Relaxed structures from a DFT study of P substituting for Co at the Σ11 (113)[1-10] symmetric tilt grain boundary in fluorite CoSi2

They can include metastable forms and reference structures, such as a clean host or a free molecule. Learned potentials proposed many of the starting structures, and made any amorphous part.

A bicrystal and its third vector (Co59PSi120), relaxed in r2SCAN:
180
Lattice="9.3966 6.233 0.0105 -5.638 6.233 0.0076 0.0047 0.0338 24.2499" pbc="T T T"
Si -1.753 3.029 0.028
Si 1.753 2.997 0.041
Si 3.636 9.232 0.039
Si 0.128 9.262 0.045
Si -3.773 4.724 1.095
Si 3.747 4.722 1.105
Si 0.014 4.786 1.124
Si 1.893 11.019 1.143
Si -1.889 6.446 1.39
Si 5.631 6.445 1.386
Si 0.01 0.156 1.482
Si 1.891 6.388 1.497
Co -1.872 4.114 2.021
Co 5.647 4.111 2.033
Co 1.872 4.047 2.055
Co 3.75 10.28 2.055
Si 1.883 1.769 2.302
Si -0.002 8.033 2.295
Si 3.764 8.001 2.291
Si 7.519 8.036 2.295
Si -0.012 3.491 3.277
Si 3.77 3.489 3.273
Si 1.871 9.726 3.297
Si 5.649 9.725 3.276
Co -0.001 1.214 3.479
Co -1.873 7.443 3.465
Co 1.879 7.449 3.49
Co 5.643 7.444 3.457
Si -1.884 5.203 4.046
Si 3.759 11.431 4.049
Si 1.877 5.196 4.05
Si 5.643 5.204 4.054
Si 3.767 6.88 4.731
Si -3.75 6.889 4.753
Si -0.003 6.891 4.756
Si 7.512 6.894 4.751
Co -3.762 4.631 5.239
Co -0.004 4.634 5.242
Co 3.761 4.628 5.244
Co 1.885 10.87 5.266
Si -0.006 2.335 5.55
Si -1.883 8.56 5.562
Si 1.878 8.566 5.559
Si 5.646 8.56 5.551
Si 1.88 4.049 6.43
Si -1.884 4.061 6.429
Si 5.64 4.061 6.434
Si 3.763 10.296 6.442
Co 3.766 7.986 6.735
Co 1.872 1.76 6.757
Co -0.003 8.004 6.77
Co 7.519 8 6.771
Si -3.78 5.745 7.235
Si -0.011 5.743 7.226
Si 3.764 5.735 7.236
Si 7.54 5.747 7.248
Si 1.884 7.444 7.93
Si 0.002 1.199 7.962
Si -1.885 7.44 7.967
Si 5.637 7.432 7.97
Co -1.902 5.196 8.476
Co 1.875 5.175 8.48
Co 5.662 5.186 8.486
Co 3.758 11.409 8.533
Si -1.893 2.907 8.738
Si 1.876 2.899 8.742
Si 3.768 9.093 8.689
Si 0.01 9.131 8.752
Si -0.066 4.602 9.631
Si 3.81 4.586 9.648
Si -3.685 4.621 9.701
Si 1.816 10.839 9.691
Co -0.006 2.345 9.998
Co -1.884 8.546 10.003
Co 1.924 8.536 10.042
Co 5.607 8.557 10.024
Si 1.812 6.288 10.337
Si -0.013 0.074 10.518
Si -1.908 6.204 10.554
Si 5.69 6.178 10.556
Co 3.751 10.241 10.793
Si 1.881 1.654 10.947
Si 3.786 7.773 10.983
Si -0.004 7.945 10.974
Si 7.502 7.926 10.972
Co -0.17 5.784 12.031
Si 0.086 3.321 12.084
Si 3.861 3.262 12.097
P 1.914 4.918 12.087
Co 4.03 5.639 12.094
Co -3.854 5.672 12.067
Co 7.617 5.669 12.078
Si 2.003 9.515 12.161
Si 5.516 9.509 12.152
Si 1.876 1.603 13.213
Si 7.54 7.836 13.216
Si -0.022 7.851 13.236
Si 3.797 7.738 13.269
Si -1.913 6.142 13.561
Si 5.715 6.116 13.619
Si 3.766 12.416 13.623
Si 1.829 6.222 13.868
Co 0.011 2.298 14.155
Co -1.893 8.493 14.181
Co 1.899 8.451 14.175
Co 5.653 8.465 14.177
Si -3.755 4.532 14.405
Si 1.903 10.757 14.439
Si -0.059 4.534 14.536
Si 3.821 4.522 14.543
Si -1.882 2.841 15.415
Si 1.883 2.828 15.437
Si 0.013 9.06 15.439
Si 3.778 9.06 15.429
Co -1.918 5.128 15.636
Co 3.771 11.343 15.622
Co 1.882 5.099 15.708
Co 5.692 5.1 15.67
Si 0.013 1.136 16.163
Si -1.877 7.37 16.206
Si 5.655 7.356 16.204
Si 1.893 7.375 16.261
Si -3.771 5.666 16.912
Si -0.022 5.677 16.911
Si 3.788 5.66 16.941
Si 7.55 5.68 16.904
Co 1.882 1.685 17.411
Co 0.001 7.93 17.419
Co 3.777 7.924 17.414
Co 7.537 7.933 17.398
Si -1.885 3.998 17.709
Si 1.894 3.977 17.746
Si 5.65 3.99 17.735
Si 3.779 10.226 17.708
Si 0.007 2.266 18.584
Si -1.877 8.49 18.613
Si 1.89 8.5 18.607
Si 5.657 8.492 18.601
Co -3.753 4.555 18.93
Co 0.002 4.568 18.897
Co 3.772 4.552 18.95
Co 1.9 10.805 18.907
Si -3.754 6.814 19.417
Si 0.015 6.814 19.417
Si 3.766 6.813 19.41
Si 7.536 6.819 19.4
Si -1.87 5.127 20.118
Si 1.882 5.127 20.124
Si 5.661 5.127 20.126
Si 3.766 11.36 20.123
Co 0.009 1.14 20.658
Co -1.867 7.361 20.679
Co 1.89 7.375 20.678
Co 5.653 7.363 20.667
Si 0.001 3.453 20.838
Si 3.776 3.415 20.915
Si 1.886 9.691 20.852
Si 5.655 9.652 20.908
Si 1.959 1.694 21.841
Si 3.842 7.927 21.844
Si -0.07 7.948 21.874
Si 7.449 7.95 21.862
Co -1.844 4.029 22.173
Co 1.86 3.977 22.168
Co 5.678 4.029 22.181
Co 3.738 10.209 22.167
Si -5.604 6.256 22.639
Si 1.913 6.256 22.652
Si -1.881 6.397 22.783
Si 5.639 6.397 22.77
Co 0.007 2.295 22.929
Co 1.889 8.53 22.944
Si -3.756 4.596 23.113
Si 3.765 4.599 23.123
Si 0.01 4.763 23.112
Si 1.89 10.997 23.13
Co -3.825 6.897 24.184
Co 3.697 6.896 24.177
Co 0.071 6.959 24.233
Co 7.586 6.957 24.228
